Relaxed crystal structures

La2Ti3O9 (C2/m), relaxed in r2SCAN+rVV10:
{"group": "C2/m", "cell": {"a": 16.371, "b": 5.45, "c": 9.508, "beta": 124.99}, "sites": [["La", "2a", 0, 0, 0], ["La", "2d", 0, 0.5, 0.5], ["La", "4i", 0.1685, 0, 0.5019], ["Ti", "4i", 0.0907, 0, 0.7601], ["Ti", "4i", 0.2478, 0, 0.2323], ["Ti", "4i", 0.4182, 0, 0.7553], ["O", "2b", 0, 0.5, 0], ["O", "2c", 0, 0, 0.5], ["O", "4i", 0.1542, 0, 0.9972], ["O", "4i", 0.3293, 0, 0.4999], ["O", "8j", 0.0083, 0.2421, 0.2669], ["O", "8j", 0.1591, 0.2511, 0.7263], ["O", "8j", 0.1666, 0.2398, 0.2588]]}

TiWO5 (C2/m), relaxed in r2SCAN+rVV10:
{"group": "C2/m", "cell": {"a": 23.232, "b": 3.71, "c": 3.845, "beta": 88.83}, "sites": [["Ti", "4i", 0.0488, 0, 0.2388], ["W", "4i", 0.6647, 0, 0.296], ["O", "4i", 0.0336, 0, 0.747], ["O", "4i", 0.1414, 0, 0.2442], ["O", "4i", 0.568, 0, 0.2494], ["O", "4i", 0.7373, 0, 0.2503], ["O", "4i", 0.6556, 0, 0.7591]]}

Ti2V2O9 (C2/m), relaxed in r2SCAN+rVV10:
{"group": "C2/m", "cell": {"a": 11.88, "b": 3.659, "c": 14.539, "beta": 85.65}, "sites": [["Ti", "4i", 0.1361, 0, 0.1217], ["Ti", "4i", 0.8432, 0, 0.1258], ["V", "4i", 0.9567, 0, 0.3222], ["V", "4i", 0.6642, 0, 0.3227], ["O", "4i", 0.1318, 0, 0.0004], ["O", "4i", 0.9854, 0, 0.1639], ["O", "4i", 0.3041, 0, 0.1337], ["O", "4i", 0.6667, 0, 0.1517], ["O", "4i", 0.8149, 0, 0.2808], ["O", "4i", 0.1335, 0, 0.2961], ["O", "4i", 0.4992, 0, 0.3071], ["O", "4i", 0.9285, 0, 0.4287], ["O", "4i", 0.6713, 0, 0.4291]]}

Ti2V2O9 (C2/m), relaxed in r2SCAN:
{"group": "C2/m", "cell": {"a": 11.894, "b": 3.665, "c": 14.934, "beta": 85.67}, "sites": [["Ti", "4i", 0.1361, 0, 0.1185], ["Ti", "4i", 0.8433, 0, 0.1227], ["V", "4i", 0.9567, 0, 0.3155], ["V", "4i", 0.664, 0, 0.3157], ["O", "4i", 0.1321, 0, 0.0002], ["O", "4i", 0.9855, 0, 0.1597], ["O", "4i", 0.304, 0, 0.1306], ["O", "4i", 0.6668, 0, 0.1477], ["O", "4i", 0.815, 0, 0.2753], ["O", "4i", 0.1332, 0, 0.2899], ["O", "4i", 0.4991, 0, 0.3003], ["O", "4i", 0.9303, 0, 0.4194], ["O", "4i", 0.67, 0, 0.4193]]}

Ti2Tc2O11 (R-3m), relaxed in r2SCAN+rVV10:
{"group": "R-3m", "cell": {"a": 5.537, "c": 25.165}, "sites": [["Ti", "6c", 0, 0, 0.3661], ["Tc", "6c", 0, 0, 0.1139], ["O", "9e", 0.5, 0, 0], ["O", "18h", 0.1692, 0.8308, 0.0915], ["O", "6c", 0, 0, 0.1811]]}

Ti4V2O13 (C2/m), relaxed in r2SCAN+rVV10:
{"group": "C2/m", "cell": {"a": 11.977, "b": 3.682, "c": 20.738, "beta": 92.12}, "sites": [["Ti", "4i", 0.0839, 0, 0.2382], ["Ti", "4i", 0.7911, 0, 0.2406], ["Ti", "4i", 0.7765, 0, 0.0675], ["Ti", "4i", 0.0713, 0, 0.0648], ["V", "4i", 0.9318, 0, 0.3762], ["V", "4i", 0.6387, 0, 0.3762], ["O", "4i", 0.0626, 0, 0.1535], ["O", "4i", 0.7994, 0, 0.1522], ["O", "4i", 0.9383, 0, 0.2663], ["O", "4i", 0.253, 0, 0.2452], ["O", "4i", 0.6189, 0, 0.2587], ["O", "4i", 0.7845, 0, 0.348], ["O", "4i", 0.1046, 0, 0.3579], ["O", "4i", 0.4726, 0, 0.3661], ["O", "4i", 0.9185, 0, 0.4507], ["O", "4i", 0.6605, 0, 0.4506], ["O", "4i", 0.9231, 0, 0.0387], ["O", "4i", 0.6092, 0, 0.0629], ["O", "4i", 0.244, 0, 0.0472]]}

Ti2WO7 (P21/m), relaxed in r2SCAN+rVV10:
{"group": "P2_1/m", "cell": {"a": 3.772, "b": 3.739, "c": 34.603, "beta": 93.19}, "sites": [["Ti", "2e", 0.0179, 0.25, 0.035], ["Ti", "2e", 0.5531, 0.25, 0.104], ["Ti", "2e", 0.5889, 0.75, 0.1742], ["Ti", "2e", 0.1236, 0.75, 0.2423], ["W", "2e", 0.1634, 0.25, 0.3197], ["W", "2e", 0.2179, 0.25, 0.4418], ["O", "2e", 0.0116, 0.75, 0.0228], ["O", "2e", 0.0471, 0.25, 0.0923], ["O", "2e", 0.5238, 0.25, 0.0467], ["O", "2e", 0.5825, 0.25, 0.1619], ["O", "2e", 0.5594, 0.75, 0.1163], ["O", "2e", 0.6179, 0.75, 0.2311], ["O", "2e", 0.0948, 0.75, 0.1859], ["O", "2e", 0.1554, 0.75, 0.3043], ["O", "2e", 0.13, 0.25, 0.2548], ["O", "2e", 0.6601, 0.25, 0.3136], ["O", "2e", 0.1882, 0.25, 0.3689], ["O", "2e", 0.7206, 0.25, 0.4309], ["O", "2e", 0.2254, 0.75, 0.4299], ["O", "2e", 0.2451, 0.25, 0.4904]]}

Ti3Nb2WO14 (C2/m), relaxed in r2SCAN+rVV10:
{"group": "C2/m", "cell": {"a": 67.974, "b": 3.766, "c": 3.863, "beta": 89.36}, "sites": [["Ti", "4i", 0.0169, 0, 0.2472], ["Ti", "4i", 0.5522, 0, 0.2373], ["Ti", "4i", 0.5859, 0, 0.7232], ["Nb", "4i", 0.1239, 0, 0.7841], ["Nb", "4i", 0.1797, 0, 0.6877], ["W", "4i", 0.721, 0, 0.7869], ["O", "4i", 0.0117, 0, 0.7476], ["O", "4i", 0.0463, 0, 0.2398], ["O", "4i", 0.5228, 0, 0.2454], ["O", "4i", 0.5808, 0, 0.2346], ["O", "4i", 0.5575, 0, 0.7376], ["O", "4i", 0.6161, 0, 0.7385], ["O", "4i", 0.0921, 0, 0.7379], ["O", "4i", 0.1235, 0, 0.2493], ["O", "4i", 0.1519, 0, 0.7321], ["O", "4i", 0.1812, 0, 0.2216], ["O", "4i", 0.6873, 0, 0.7344], ["O", "4i", 0.2135, 0, 0.7332], ["O", "4i", 0.7177, 0, 0.2477], ["O", "4i", 0.7457, 0, 0.7497]]}

Ti3Nb2WO14 (P21/m), relaxed in r2SCAN+rVV10:
{"group": "P2_1/m", "cell": {"a": 3.824, "b": 3.783, "c": 34.122, "beta": 94.09}, "sites": [["Ti", "2e", 0.0226, 0.25, 0.0349], ["Ti", "2e", 0.5697, 0.25, 0.1037], ["Ti", "2e", 0.5913, 0.75, 0.173], ["Nb", "2e", 0.1435, 0.75, 0.2485], ["Nb", "2e", 0.1012, 0.75, 0.3594], ["W", "2e", 0.2394, 0.25, 0.442], ["O", "2e", 0.0149, 0.75, 0.0234], ["O", "2e", 0.0584, 0.25, 0.0926], ["O", "2e", 0.5293, 0.25, 0.0459], ["O", "2e", 0.6042, 0.25, 0.1618], ["O", "2e", 0.5684, 0.75, 0.1152], ["O", "2e", 0.6503, 0.75, 0.232], ["O", "2e", 0.1176, 0.75, 0.1852], ["O", "2e", 0.212, 0.25, 0.2507], ["O", "2e", 0.0966, 0.75, 0.3038], ["O", "2e", 0.628, 0.75, 0.362], ["O", "2e", 0.1476, 0.25, 0.3749], ["O", "2e", 0.1836, 0.75, 0.4271], ["O", "2e", 0.7025, 0.25, 0.4352], ["O", "2e", 0.2436, 0.25, 0.4915]]}

Ti3Ta2WO14 (P21/m), relaxed in r2SCAN+rVV10:
{"group": "P2_1/m", "cell": {"a": 3.814, "b": 3.8, "c": 34.052, "beta": 93.6}, "sites": [["Ti", "2e", 0.0196, 0.25, 0.0347], ["Ti", "2e", 0.5606, 0.25, 0.1039], ["Ti", "2e", 0.5843, 0.75, 0.1729], ["Ta", "2e", 0.1301, 0.75, 0.2482], ["Ta", "2e", 0.1404, 0.75, 0.3598], ["W", "2e", 0.2429, 0.25, 0.442], ["O", "2e", 0.0132, 0.75, 0.0235], ["O", "2e", 0.0516, 0.25, 0.0927], ["O", "2e", 0.5258, 0.25, 0.0459], ["O", "2e", 0.5915, 0.25, 0.1618], ["O", "2e", 0.5614, 0.75, 0.1152], ["O", "2e", 0.632, 0.75, 0.2324], ["O", "2e", 0.1036, 0.75, 0.185], ["O", "2e", 0.1747, 0.25, 0.2488], ["O", "2e", 0.1169, 0.75, 0.3041], ["O", "2e", 0.648, 0.75, 0.3625], ["O", "2e", 0.1606, 0.25, 0.3749], ["O", "2e", 0.1932, 0.75, 0.427], ["O", "2e", 0.7088, 0.25, 0.4352], ["O", "2e", 0.2443, 0.25, 0.4915]]}
